Relaxed point defects in InGeSe (R-3m)

Each is one defect in a periodic cell, named by the atoms that it adds and removes. Nearby atoms may have rearranged, and its site needn't be the most stable one. Unless it was free, the lattice is the bulk crystal's, which may come from another functional.

One interstitial In atom (Ge16In17Se16, charge +2, atomic moments summing to 0.7 μB), relaxed in r2SCAN+rVV10:
49
Lattice="2.008 -10.4337 0 -10.0398 -3.4779 0 0 -4.6372 -11.7152" pbc="T T T"
Ge -8.012 -13.926 -11.35
Ge -4.028 -13.902 -11.38
Ge 0.026 -13.903 -11.363
Ge -1.984 -10.434 -11.375
Ge -6.04 -17.391 -11.268
Ge -6.037 -10.458 -11.311
Ge -4.019 -6.952 -11.288
Ge 0.017 -6.967 -11.248
In -4.073 -13.979 -8.784
In 0.069 -13.973 -8.771
In -1.975 -10.406 -8.782
In -7.922 -13.891 -8.722
In -6.148 -10.424 -8.68
In -4.039 -7.103 -8.666
In -8.071 -6.987 -8.633
In -0.021 -7.008 -8.612
Se -4.008 -11.619 -7.559
Se 0.022 -11.623 -7.521
Se -4.013 -4.657 -7.525
Se -6.001 -15.093 -7.38
Se -8.045 -11.658 -7.35
Se -6.058 -8.158 -7.364
Se -2.026 -8.193 -7.364
Se -0.035 -4.677 -7.364
In -2.004 -12.754 -5.86
Se -5.984 -10.395 -4.359
Se -8.014 -6.893 -4.372
Se -3.992 -6.88 -4.359
Se 0.038 -6.914 -4.358
Se -8.048 -13.892 -4.342
Se -4.032 -13.883 -4.2
Se -2.005 -10.416 -4.197
Se -2.012 -3.455 -4.161
In -7.988 -11.564 -3.091
In -5.997 -8.065 -3.112
In -1.981 -7.97 -3.055
In -4.08 -11.532 -2.951
In -8.136 -4.66 -2.999
In 0.13 -4.649 -3.041
In 0.063 -11.528 -2.937
In -4.044 -4.669 -2.938
Ge -8.011 -11.593 -0.456
Ge -6.036 -8.106 -0.477
Ge -4.037 -11.602 -0.358
Ge -2.001 -8.121 -0.433
Ge -8.046 -4.626 -0.371
Ge 0.019 -4.616 -0.41
Ge -4.034 -4.639 -0.345
Ge -1.992 -1.17 -0.341

One interstitial In atom (Ge16In17Se16, charge -2, atomic moments summing to 0.5 μB), relaxed in r2SCAN+rVV10:
49
Lattice="2.008 -10.4337 0 -10.0398 -3.4779 0 0 -4.6372 -11.7152" pbc="T T T"
Ge -5.998 -10.409 -11.47
Ge -3.989 -6.973 -11.462
Ge -3.997 -13.874 -11.383
Ge -7.813 -13.781 -11.449
Ge -0.013 -6.977 -11.385
Ge -6.048 -17.35 -11.34
Ge 0.023 -13.892 -11.273
Ge -2.025 -10.393 -11.261
In 0.844 -11.154 -9.446
In -6.125 -10.579 -8.853
In -4.05 -7.083 -8.853
In -4.05 -13.955 -8.748
In -0.008 -7.048 -8.744
In -8.094 -6.931 -8.7
In 0.019 -13.827 -8.569
In -1.934 -10.538 -8.589
Se -6.031 -8.244 -7.625
Se -4.019 -4.794 -7.629
Se -4.16 -11.639 -7.537
Se -2.041 -8.144 -7.486
Se -0.007 -4.698 -7.451
Se -8.048 -11.331 -7.275
Se -5.593 -15.325 -7.148
In -8.066 -14.109 -7.032
Se -0.847 -12.092 -6.733
Se -3.955 -6.883 -4.548
Se -4.053 -13.803 -4.431
Se -6.057 -10.425 -4.398
Se -0.025 -6.923 -4.368
Se -2.005 -3.501 -4.414
Se -8.061 -13.891 -4.274
Se -2.081 -10.314 -4.264
Se -8.086 -6.941 -4.307
In -5.932 -8.057 -3.269
In -4.066 -4.622 -3.192
In -0.104 -11.643 -3.103
In -8.071 -11.494 -3.051
In -4.074 -11.542 -3.054
In -7.955 -4.619 -3.077
In -2.048 -7.982 -3.021
In -0.097 -4.635 -3.024
Ge -5.881 -8.018 -0.677
Ge -3.992 -4.634 -0.578
Ge -8.054 -4.603 -0.452
Ge -2.001 -1.129 -0.494
Ge -4.026 -11.571 -0.443
Ge -8.045 -11.515 -0.444
Ge -1.972 -8.063 -0.402
Ge 0.026 -4.673 -0.43

One interstitial Ge atom (Ge17In16Se16, charge +4), relaxed in r2SCAN+rVV10:
49
Lattice="2.008 -10.4337 0 -10.0398 -3.4779 0 0 -4.6372 -11.7152" pbc="T T T"
Ge -8.032 -13.932 -11.357
Ge -6.057 -17.375 -11.32
Ge 0.005 -13.939 -11.339
Ge -6.011 -10.471 -11.31
Ge -1.949 -10.487 -11.277
Ge -3.973 -6.945 -11.305
Ge -0.043 -6.997 -11.197
In -3.99 -13.932 -9.212
In -8.121 -13.883 -8.707
In 0.073 -13.878 -8.704
In -6.163 -10.523 -8.652
In -8.087 -7.146 -8.676
In -4.079 -7.134 -8.669
In -1.893 -10.483 -8.628
In -0.123 -7.018 -8.57
Se -5.907 -15.061 -7.696
Se -4.026 -11.799 -7.575
Se -4.154 -4.622 -7.605
Se -6.077 -8.223 -7.373
Se -8.111 -11.654 -7.342
Se 0.054 -11.655 -7.32
Se -2.11 -8.221 -7.31
Se -0.063 -4.684 -7.337
Ge -4.066 -14.012 -6.158
Se 0.112 -6.871 -4.401
Se -8.061 -6.832 -4.355
Se -7.988 -13.879 -4.294
Se -5.982 -10.375 -4.328
Se -1.974 -10.42 -4.346
Se -3.975 -6.89 -4.32
Se -2.007 -3.464 -4.302
Se -3.983 -13.943 -3.647
In -1.877 -8.053 -3.19
In -7.99 -11.545 -3.066
In -6.053 -8.004 -3.149
In 0.04 -4.608 -3.061
In 0.013 -11.575 -3.048
In -3.985 -11.354 -2.985
In -3.754 -4.74 -2.852
In -8.246 -4.71 -2.836
Ge -1.91 -8.091 -0.551
Ge -6.09 -8.099 -0.513
Ge -4.008 -11.662 -0.381
Ge -8.053 -11.598 -0.431
Ge -0.003 -4.628 -0.403
Ge -1.977 -1.17 -0.411
Ge -8.076 -4.667 -0.226
Ge -3.976 -4.665 -0.236
Ge -3.989 -9.244 -0.02

One interstitial Ge atom (Ge17In16Se16, charge -2), loosely relaxed in r2SCAN+rVV10:
49
Lattice="2.008 -10.4337 0 -10.0398 -3.4779 0 0 -4.6372 -11.7152" pbc="T T T"
Ge -4.017 -13.899 -11.388
Ge -2.015 -10.477 -11.387
Ge -3.948 -6.907 -11.412
Ge -7.997 -13.91 -11.314
Ge -0.041 -13.848 -11.256
Ge -6.002 -10.425 -11.347
Ge 0.006 -6.87 -11.317
Ge -5.939 -17.368 -11.221
In -4.024 -14.056 -8.778
In -2 -10.68 -8.779
In -3.802 -6.915 -8.796
In -7.98 -13.969 -8.671
In -5.937 -10.379 -8.717
In -0.03 -6.896 -8.666
In 0.647 -13.896 -8.649
In -8.376 -7.18 -8.612
Se -3.895 -4.557 -7.685
Se -1.952 -8.373 -7.59
Se -5.79 -8.03 -7.626
Se -4.032 -11.735 -7.491
Se -7.97 -11.542 -7.462
Se -5.99 -15.162 -7.442
Se 0.04 -11.586 -7.389
Se -0.941 -5.315 -6.683
Ge -8.531 -8.829 -6.392
Se -1.972 -10.414 -4.453
Se -4.063 -6.849 -4.522
Se -4.013 -13.877 -4.36
Se -7.966 -13.808 -4.36
Se -6.021 -10.395 -4.353
Se -8.109 -6.932 -4.349
Se -2.004 -3.391 -4.243
Se 0.02 -6.995 -4.073
In -3.967 -11.535 -3.109
In 0.049 -11.449 -3.077
In -5.984 -8.058 -3.136
In -2.192 -8.139 -3.133
In -4.027 -4.623 -3.086
In -8.017 -4.564 -3.047
In -7.955 -11.577 -2.927
In -0.031 -4.594 -2.947
Ge -4 -11.571 -0.481
Ge -6.022 -8.089 -0.488
Ge -2.03 -8.126 -0.549
Ge -4.005 -4.611 -0.46
Ge -1.977 -1.052 -0.476
Ge -8.009 -4.583 -0.416
Ge -7.997 -11.621 -0.338
Ge 0.007 -4.6 -0.329

One interstitial Ge atom (Ge17In16Se16, charge -4), loosely relaxed in r2SCAN+rVV10:
49
Lattice="2.008 -10.4337 0 -10.0398 -3.4779 0 0 -4.6372 -11.7152" pbc="T T T"
Ge 0.009 -13.864 -11.416
Ge -5.997 -10.399 -11.357
Ge -6.014 -17.411 -11.282
Ge -7.93 -13.852 -11.268
Ge -3.964 -13.876 -11.349
Ge -1.935 -10.452 -11.266
Ge 0.031 -6.973 -11.257
Ge -3.951 -6.989 -11.224
In -0.156 -13.934 -8.806
In -4.533 -13.643 -8.77
In -6.161 -11.021 -8.778
In -2.48 -10.319 -8.682
In -8.067 -14.003 -8.623
In -8.076 -7.068 -8.637
In -4.215 -7.023 -8.585
In -0.137 -7.033 -8.649
Se -4.274 -4.506 -7.559
Se -0.274 -11.622 -7.543
Se -6.149 -8.495 -7.544
Se -0.168 -4.649 -7.465
Se -6.086 -15.225 -7.26
Se -8.291 -11.689 -7.287
Se -2.125 -8.085 -7.269
Se -4.048 -11.668 -6.998
Ge -2.032 -12.803 -5.835
Se -7.721 -6.899 -4.551
Se -8 -13.722 -4.469
Se -3.851 -6.918 -4.484
Se -1.935 -3.45 -4.48
Se -5.872 -10.435 -4.285
Se -1.832 -10.573 -4.203
Se 0.169 -6.621 -4.203
Se -3.908 -13.96 -4.095
In -1.798 -8.046 -3.165
In -5.836 -8.042 -3.13
In -8.178 -4.698 -3.087
In 0.377 -11.711 -2.981
In -7.955 -11.474 -3.041
In -3.742 -4.735 -3.002
In 0.257 -4.145 -2.988
In -3.914 -11.59 -2.911
Ge -5.975 -8.069 -0.521
Ge -2.02 -8.058 -0.537
Ge -8.045 -4.647 -0.452
Ge -7.985 -11.537 -0.405
Ge -3.951 -4.639 -0.401
Ge 0.054 -4.643 -0.397
Ge -1.982 -1.158 -0.382
Ge -3.98 -11.603 -0.305

One interstitial Ge atom (Ge17In16Se16, charge +1, atomic moments summing to 0.5 μB), relaxed in r2SCAN+rVV10:
49
Lattice="2.008 -10.4337 0 -10.0398 -3.4779 0 0 -4.6372 -11.7152" pbc="T T T"
Ge -4.025 -13.914 -11.351
Ge -6.029 -17.397 -11.291
Ge -8.006 -13.919 -11.325
Ge 0.013 -13.901 -11.339
Ge -6.021 -10.449 -11.323
Ge -1.996 -10.441 -11.342
Ge -4.002 -6.953 -11.288
Ge 0.011 -6.969 -11.261
In -4.072 -13.977 -8.739
In 0.034 -13.957 -8.725
In -7.974 -13.907 -8.698
In -6.106 -10.435 -8.688
In -2.007 -10.42 -8.732
In -8.051 -7 -8.657
In -4.036 -7.044 -8.654
In -0.021 -7.018 -8.629
Se -4.014 -11.644 -7.455
Se -6.018 -15.12 -7.384
Se -8.021 -11.646 -7.367
Se -0.01 -11.629 -7.449
Se -6.04 -8.171 -7.378
Se -2.026 -8.178 -7.356
Se -0.019 -4.682 -7.39
Se -4.024 -4.629 -7.438
Ge -2.002 -12.753 -5.862
Se -8.037 -6.904 -4.354
Se -3.993 -6.896 -4.367
Se -8.033 -13.866 -4.337
Se -4.003 -13.878 -4.273
Se -6 -10.391 -4.332
Se -1.995 -10.445 -4.284
Se 0.021 -6.902 -4.343
Se -2.005 -3.429 -4.266
In -8.007 -11.551 -3.064
In -5.997 -8.055 -3.093
In -1.983 -8.029 -3.068
In -4.046 -11.551 -2.997
In 0.061 -11.53 -2.981
In -4.014 -4.653 -2.991
In -8.084 -4.643 -3.023
In 0.089 -4.637 -3.033
Ge -6.031 -8.104 -0.461
Ge -8.022 -11.588 -0.431
Ge -4.024 -11.605 -0.382
Ge -2.017 -8.119 -0.434
Ge -8.051 -4.633 -0.396
Ge -4.022 -4.63 -0.382
Ge 0.005 -4.624 -0.399
Ge -1.994 -1.158 -0.37

One interstitial Ge atom (Ge17In16Se16, charge +3, atomic moments summing to 0.7 μB), relaxed in r2SCAN+rVV10:
49
Lattice="2.008 -10.4337 0 -10.0398 -3.4779 0 0 -4.6372 -11.7152" pbc="T T T"
Ge -3.995 -13.872 -11.643
Ge -8.035 -13.923 -11.369
Ge -6.052 -17.383 -11.333
Ge 0.005 -13.929 -11.347
Ge -6.019 -10.465 -11.315
Ge -1.938 -10.48 -11.262
Ge -3.984 -6.947 -11.308
Ge -0.039 -7 -11.206
In -4.005 -13.92 -9.114
In -8.126 -13.903 -8.728
In 0.056 -13.899 -8.71
In -6.149 -10.52 -8.671
In -8.072 -7.135 -8.702
In -4.066 -7.114 -8.674
In -1.89 -10.494 -8.627
In -0.101 -7.033 -8.58
Se -5.958 -15.089 -7.67
Se -4.125 -4.639 -7.571
Se -4.024 -11.743 -7.531
Se -8.092 -11.672 -7.354
Se -6.069 -8.218 -7.386
Se -0.049 -4.691 -7.367
Se 0.056 -11.672 -7.318
Se -2.094 -8.218 -7.322
Ge -4.086 -14.008 -6.073
Se -5.986 -10.38 -4.353
Se -1.975 -10.413 -4.353
Se 0.093 -6.877 -4.404
Se -8.046 -6.849 -4.393
Se -7.996 -13.879 -4.323
Se -3.976 -6.89 -4.343
Se -2.009 -3.451 -4.327
Se -5.986 -3.509 -3.545
In -1.895 -8.053 -3.172
In -6.043 -8.013 -3.151
In 0.012 -11.571 -3.053
In -7.992 -11.548 -3.083
In 0.04 -4.6 -3.088
In -3.99 -11.334 -2.977
In -3.729 -4.754 -2.853
In -8.267 -4.736 -2.864
Ge -6.078 -8.096 -0.519
Ge -1.933 -8.086 -0.533
Ge -8.047 -11.593 -0.448
Ge -4.012 -11.631 -0.386
Ge -0.003 -4.624 -0.43
Ge -1.981 -1.169 -0.411
Ge -8.084 -4.669 -0.266
Ge -3.967 -4.669 -0.249

One interstitial Ge atom (Ge17In16Se16, charge -3, atomic moments summing to 0.5 μB), loosely relaxed in r2SCAN+rVV10:
49
Lattice="2.008 -10.4337 0 -10.0398 -3.4779 0 0 -4.6372 -11.7152" pbc="T T T"
Ge -3.988 -13.86 -11.365
Ge 0.029 -13.846 -11.382
Ge -6.049 -10.396 -11.413
Ge -6.02 -17.397 -11.28
Ge -7.886 -13.855 -11.283
Ge -1.959 -10.435 -11.282
Ge -3.962 -6.964 -11.239
Ge 0.027 -6.939 -11.232
In -0.103 -13.951 -8.772
In -4.567 -13.575 -8.805
In -6.1 -10.954 -8.819
In -2.225 -10.417 -8.661
In -8.048 -14.014 -8.639
In -8.065 -7.061 -8.636
In -4.189 -7.009 -8.594
In -0.104 -7.017 -8.615
Se -4.246 -4.504 -7.587
Se -6.12 -8.467 -7.545
Se -0.16 -11.673 -7.438
Se -0.13 -4.652 -7.415
Se -6.041 -15.218 -7.278
Se -8.202 -11.675 -7.334
Se -2.114 -8.134 -7.319
Se -3.908 -11.652 -7.033
Ge -2.004 -12.83 -5.828
Se -8.056 -13.775 -4.48
Se -3.877 -6.866 -4.514
Se -5.919 -10.45 -4.357
Se -7.909 -6.896 -4.423
Se 0.124 -6.785 -4.294
Se -1.87 -3.455 -4.274
Se -1.908 -10.516 -4.21
Se -3.927 -13.929 -4.145
In -5.861 -8.053 -3.205
In -7.952 -11.53 -3.059
In -1.897 -8.032 -3.134
In -8.152 -4.604 -3.093
In 0.228 -11.588 -2.967
In -3.836 -4.711 -2.983
In -3.982 -11.57 -2.924
In 0.216 -4.491 -2.943
Ge -5.978 -8.051 -0.597
Ge -2.007 -8.063 -0.501
Ge -8.084 -4.614 -0.474
Ge -7.984 -11.533 -0.419
Ge -3.982 -4.624 -0.385
Ge -1.978 -1.131 -0.363
Ge -3.996 -11.589 -0.317
Ge 0.075 -4.619 -0.327

One interstitial Se atom (Ge16In16Se17, charge +2), loosely relaxed in r2SCAN+rVV10:
49
Lattice="2.008 -10.4337 0 -10.0398 -3.4779 0 0 -4.6372 -11.7152" pbc="T T T"
Ge -6.016 -17.504 -11.285
Ge -4.125 -14.076 -11.263
Ge -7.995 -13.995 -11.274
Ge -5.997 -10.487 -11.3
Ge -3.996 -6.956 -11.349
Ge 0.016 -7.012 -11.328
Ge 0.144 -14.008 -11.235
Se -2.483 -11.377 -10.104
In -5.954 -10.498 -8.668
In -8.036 -7.085 -8.66
In -4.038 -7.095 -8.722
In 0.051 -7.104 -8.706
In -8.019 -13.986 -8.645
In -4.041 -14.036 -8.613
In 0.036 -14.038 -8.612
Se -6.04 -15.214 -7.39
Se -7.988 -11.676 -7.414
In -1.955 -10.627 -7.431
Se -5.997 -8.206 -7.393
Se -4.003 -4.767 -7.433
Se 0.035 -4.817 -7.4
Se -1.998 -8.08 -7.329
Se -4.23 -11.805 -7.117
Se 0.268 -11.83 -7.144
Se -4.119 -13.792 -4.456
Se -7.929 -6.851 -4.446
Se -8.016 -13.858 -4.322
Se -6.047 -10.36 -4.312
Se -4.008 -6.924 -4.308
Se 0.019 -6.924 -4.294
Se -1.993 -3.422 -4.334
Se -2.01 -10.267 -4.117
In -4.132 -4.521 -3.296
In 0.127 -4.534 -3.227
In -4.075 -11.56 -3.052
In 0.056 -11.551 -3.055
In -8.012 -4.596 -3.07
In -8.004 -11.567 -3.04
In -6.04 -8.062 -3.049
In -1.999 -7.847 -2.915
Ge -4.255 -4.522 -0.699
Ge 0.229 -4.604 -0.601
Ge -4.065 -11.702 -0.436
Ge -7.973 -11.644 -0.424
Ge -6.027 -8.149 -0.423
Ge -8.014 -4.711 -0.435
Ge -1.974 -1.205 -0.443
Ge -2.031 -5.429 -0.287
Ge -2.001 -8.373 -0.195

One interstitial Se atom (Ge16In16Se17, charge +4), loosely relaxed in r2SCAN+rVV10:
49
Lattice="2.008 -10.4337 0 -10.0398 -3.4779 0 0 -4.6372 -11.7152" pbc="T T T"
Ge -1.992 -10.391 -11.465
Ge -4.022 -6.944 -11.419
Ge -6.027 -17.357 -11.331
Ge -8.033 -13.866 -11.306
Ge -6.029 -10.389 -11.319
Ge 0.01 -6.901 -11.336
Se -2.018 -13.817 -9.903
In -2.041 -10.771 -8.874
In -3.995 -7.249 -8.824
In -8.005 -13.892 -8.699
In -6.146 -10.453 -8.706
In -0.082 -7.069 -8.73
In -7.946 -6.961 -8.726
Se -4.009 -4.677 -7.671
Se -2.023 -8.312 -7.539
Se -8.072 -11.621 -7.414
Se -5.994 -8.135 -7.422
Se -4.078 -11.401 -7.324
Se -0.025 -11.398 -7.312
Se 0.285 -4.848 -7.327
Se -6.319 -15.269 -7.211
In -4.223 -13.884 -6.872
In -1.769 -3.446 -6.904
Se -2.008 -10.477 -4.506
Se -4.068 -6.865 -4.548
Se 0.134 -6.913 -4.451
Se -8.009 -13.841 -4.366
Se -6.059 -10.381 -4.334
Se -7.972 -6.912 -4.333
Se -4.024 -13.89 -4.22
Se -1.962 -3.488 -4.235
In -1.986 -8.063 -3.549
In 0.003 -11.464 -3.146
In -4.014 -11.448 -3.128
In -5.968 -8.075 -3.073
In -4.004 -4.734 -3.056
In 0.159 -4.689 -3.059
In -8.017 -11.581 -3.015
In -8.139 -4.654 -3.027
Ge -2.024 -7.947 -0.876
Ge -4.024 -11.629 -0.516
Ge -4.044 -4.62 -0.454
Ge -2.013 -1.213 -0.531
Ge -8.048 -11.539 -0.355
Ge -6.03 -8.059 -0.39
Ge -8.034 -4.591 -0.422
Ge 0.023 -4.564 -0.447
Ge -3.9 -9.257 -0.008
Ge -0.124 -9.274 -0.024

One interstitial Se atom (Ge16In16Se17, charge -2), loosely relaxed in r2SCAN+rVV10:
49
Lattice="2.008 -10.4337 0 -10.0398 -3.4779 0 0 -4.6372 -11.7152" pbc="T T T"
Ge -5.922 -17.32 -11.362
Ge -1.978 -10.486 -11.369
Ge 0.097 -13.905 -11.264
Ge -3.95 -6.985 -11.285
Ge 0.053 -6.944 -11.344
Ge -8.05 -13.945 -11.219
Ge -5.975 -10.367 -11.238
Se -2.977 -14.463 -9.526
In -5.21 -13.322 -8.856
In -2.118 -10.656 -8.738
In -0.014 -6.993 -8.724
In -7.947 -6.806 -8.72
In -0.086 -14.05 -8.6
In -8.172 -14.013 -8.567
In -6.063 -10.288 -8.587
In -3.978 -6.849 -8.618
Se -1.957 -8.295 -7.574
Se 0.155 -4.667 -7.559
Se -0.142 -11.717 -7.372
Se -8.078 -11.596 -7.416
Se -6.018 -7.972 -7.378
Se -4.101 -11.408 -7.224
Se -6.284 -15.209 -7.128
Se -3.459 -5.005 -6.908
Se 0.132 -6.838 -4.459
Se -3.955 -13.953 -4.45
Se -1.908 -10.4 -4.403
Se -7.996 -13.83 -4.29
Se -5.975 -10.325 -4.297
Se -7.951 -6.896 -4.311
Se -1.938 -3.397 -4.288
Se -4.013 -6.995 -4.221
In -3.944 -11.622 -3.244
In -1.843 -8.047 -3.225
In -7.978 -11.491 -3.067
In -7.964 -4.574 -3.067
In -3.962 -4.623 -3.09
In 0.079 -4.584 -3.061
In 0.043 -11.522 -3.014
In -6.053 -8.072 -2.795
Ge -3.901 -11.709 -0.649
Ge -1.786 -8.083 -0.641
Ge -3.97 -4.639 -0.455
Ge -7.975 -11.575 -0.445
Ge -7.98 -4.595 -0.429
Ge 0.03 -4.634 -0.428
Ge -1.973 -1.139 -0.404
Ge -5.966 -8.132 -0.088
Ge -3.772 -9.354 -0.016

One interstitial Se atom (Ge16In16Se17, charge -4), loosely relaxed in r2SCAN+rVV10:
49
Lattice="2.008 -10.4337 0 -10.0398 -3.4779 0 0 -4.6372 -11.7152" pbc="T T T"
Ge -3.935 -6.94 -11.543
Ge -0.101 -6.913 -11.53
Ge -4.043 -13.865 -11.43
Ge -5.995 -10.458 -11.426
Ge -6.052 -17.372 -11.348
Ge 0.023 -14.179 -11.215
Ge -2.111 -10.39 -11.175
Ge -7.818 -13.854 -11.094
Se 0.018 -11.712 -9.688
In -3.931 -6.998 -8.899
In -0.052 -6.864 -8.872
In -4.102 -14 -8.788
In -5.976 -10.531 -8.807
In -8.043 -6.995 -8.722
In -1.952 -10.511 -8.38
In -8.141 -13.93 -8.273
In -0.086 -13.902 -8.243
Se -5.934 -8.182 -7.602
Se -8.065 -11.4 -7.462
Se -4.08 -11.741 -7.365
Se -1.954 -8.046 -7.421
Se -4.224 -4.838 -7.4
Se -5.987 -15.191 -7.318
Se 0.101 -4.698 -7.323
Se -0.047 -11.594 -6.502
Se -3.946 -6.862 -4.503
Se -3.991 -13.767 -4.434
Se -6.076 -10.353 -4.45
Se -7.851 -13.724 -4.302
Se -2.206 -10.24 -4.27
Se -8.063 -6.884 -4.313
Se -1.929 -3.778 -4.314
Se 0.052 -6.986 -4.219
In 0.01 -11.634 -3.622
In -5.914 -8.034 -3.234
In -7.928 -4.554 -3.055
In -4.094 -4.626 -3.125
In -4.135 -11.497 -3.045
In -7.924 -11.509 -2.892
In -2.057 -7.979 -2.923
In 0.093 -4.7 -2.873
Ge -2.059 -1.133 -0.912
Ge -6.042 -8.075 -0.627
Ge -4.044 -4.636 -0.536
Ge -4.043 -11.585 -0.425
Ge -8.034 -4.62 -0.429
Ge -8.122 -11.537 -0.279
Ge -1.946 -8.108 -0.305
Ge 0.047 -4.696 -0.238

One interstitial Se atom (Ge16In16Se17, charge +3, atomic moments summing to 0.7 μB), loosely relaxed in r2SCAN+rVV10:
49
Lattice="2.008 -10.4337 0 -10.0398 -3.4779 0 0 -4.6372 -11.7152" pbc="T T T"
Ge -0.229 -13.872 -11.689
Ge -3.811 -13.844 -11.696
Ge -1.987 -10.397 -11.534
Ge -4.037 -6.931 -11.398
Ge -0.008 -6.869 -11.361
Ge -6.036 -17.318 -11.341
Ge -8.037 -13.865 -11.29
Ge -6.026 -10.375 -11.332
Se -2.046 -13.827 -9.872
In -2.048 -10.921 -8.972
In -3.972 -7.158 -8.791
In -0.086 -7.08 -8.752
In -8.004 -13.91 -8.683
In -6.116 -10.447 -8.721
In -7.939 -6.964 -8.734
Se -2.007 -8.387 -7.619
Se -8.058 -11.615 -7.445
Se -4.065 -11.451 -7.351
Se -5.985 -8.143 -7.438
Se 0.273 -4.841 -7.36
Se -0.047 -11.415 -7.331
Se -6.272 -15.26 -7.221
Se -3.951 -4.961 -7.143
In -1.821 -3.478 -6.969
In -4.104 -13.951 -6.942
Se -2.011 -10.475 -4.541
Se -4.14 -6.895 -4.48
Se 0.174 -6.876 -4.513
Se -8.028 -13.83 -4.352
Se -6.08 -10.38 -4.303
Se -7.945 -6.898 -4.311
Se -4.044 -13.848 -4.239
Se -1.95 -3.468 -4.242
In -1.962 -8.027 -3.654
In -0.023 -11.455 -3.137
In -4.005 -11.421 -3.122
In -4.019 -4.691 -3.083
In 0.16 -4.67 -3.077
In -8.05 -11.574 -2.991
In -5.995 -8.104 -2.986
In -8.131 -4.627 -3.03
Ge -2.018 -7.911 -1.032
Ge -4.019 -11.579 -0.513
Ge -4.042 -4.597 -0.472
Ge 0.033 -4.542 -0.462
Ge -2.048 -1.169 -0.524
Ge -8.034 -4.562 -0.423
Ge -8.106 -11.545 -0.329
Ge -6.002 -8.071 -0.329

One interstitial Se atom (Ge16In16Se17, charge -1, atomic moments summing to 0.6 μB), loosely relaxed in r2SCAN+rVV10:
49
Lattice="2.008 -10.4337 0 -10.0398 -3.4779 0 0 -4.6372 -11.7152" pbc="T T T"
Ge -5.935 -17.324 -11.375
Ge -1.983 -10.481 -11.371
Ge -5.968 -10.388 -11.275
Ge -3.966 -6.967 -11.279
Ge 0.04 -6.941 -11.325
Ge -8.015 -13.94 -11.236
Ge 0.063 -13.909 -11.248
Se -3.019 -14.462 -9.576
In -2.086 -10.607 -8.745
In -0.009 -6.972 -8.704
In -7.947 -6.836 -8.741
In -8.187 -13.986 -8.6
In -0.051 -14.038 -8.583
In -6.068 -10.28 -8.637
In -3.966 -6.866 -8.609
In -5.036 -13.384 -8.543
Se -1.949 -8.269 -7.534
Se 0.158 -4.653 -7.517
Se -0.126 -11.69 -7.375
Se -8.045 -11.597 -7.434
Se -6.021 -7.989 -7.386
Se -4.092 -11.34 -7.2
Se -6.31 -15.207 -7.146
Se -3.541 -4.943 -6.956
Se -3.961 -13.975 -4.45
Se 0.136 -6.847 -4.455
Se -1.905 -10.418 -4.404
Se -7.99 -13.844 -4.267
Se -5.985 -10.361 -4.297
Se -3.984 -6.988 -4.26
Se -7.96 -6.913 -4.276
Se -1.922 -3.422 -4.279
In -3.934 -11.647 -3.246
In -1.832 -8.067 -3.222
In -3.959 -4.624 -3.093
In -7.998 -11.507 -3.045
In 0.044 -11.544 -3.012
In -7.959 -4.581 -3.042
In 0.077 -4.613 -3.031
In -6 -8.089 -2.926
Ge -3.92 -11.693 -0.653
Ge -1.821 -8.085 -0.634
Ge -3.972 -4.622 -0.456
Ge -8.001 -11.583 -0.423
Ge -7.989 -4.602 -0.409
Ge 0.038 -4.634 -0.395
Ge -1.984 -1.138 -0.401
Ge -6.007 -8.103 -0.292
Ge -3.848 -9.322 -0.051

In in place of one Se atom (Ge16In17Se15, charge +1), relaxed in r2SCAN+rVV10:
48
Lattice="2.008 -10.4337 0 -10.0398 -3.4779 0 0 -4.6372 -11.7152" pbc="T T T"
Ge -5.997 -17.463 -11.376
Ge -8.021 -13.948 -11.287
Ge -4.062 -13.938 -11.332
Ge 0.008 -13.922 -11.31
Ge -6.036 -10.444 -11.33
Ge -2.055 -10.42 -11.255
Ge -4.021 -6.952 -11.327
Ge 0.042 -6.92 -11.279
In -8.02 -7.527 -8.767
In -4.12 -14.066 -8.684
In -8.023 -14.044 -8.675
In -5.932 -10.571 -8.689
In -3.932 -6.979 -8.706
In 0.4 -6.659 -8.651
In -0.184 -13.839 -8.645
In -2.027 -10.325 -8.631
Se -6.126 -15.498 -7.53
Se -1.768 -7.899 -7.509
Se -7.907 -11.742 -7.406
Se -3.959 -11.723 -7.413
Se -0.067 -11.531 -7.373
Se -5.84 -8.258 -7.424
Se -4.103 -4.701 -7.383
In -0.207 -4.126 -6.462
Se -4.02 -13.855 -4.401
Se -8.061 -13.83 -4.37
Se -6.032 -10.411 -4.364
Se -8.185 -7 -4.371
Se -4.06 -6.909 -4.352
Se -2.01 -10.343 -4.313
Se -0.049 -6.838 -4.27
Se -2.007 -3.417 -4.159
In -8.047 -4.586 -3.173
In -4.014 -11.558 -3.077
In -8.027 -11.533 -3.059
In -6.046 -8.123 -3.093
In 0.005 -11.443 -3.01
In -2.077 -8.052 -3.015
In -4.116 -4.628 -3.04
In -0.03 -4.618 -2.831
Ge -4.024 -11.601 -0.451
Ge -8.026 -4.682 -0.543
Ge -8.019 -11.61 -0.418
Ge -6.064 -8.11 -0.438
Ge -2.047 -8.096 -0.365
Ge -4.043 -4.628 -0.419
Ge -1.996 -1.168 -0.385
Ge -0.014 -4.635 -0.248
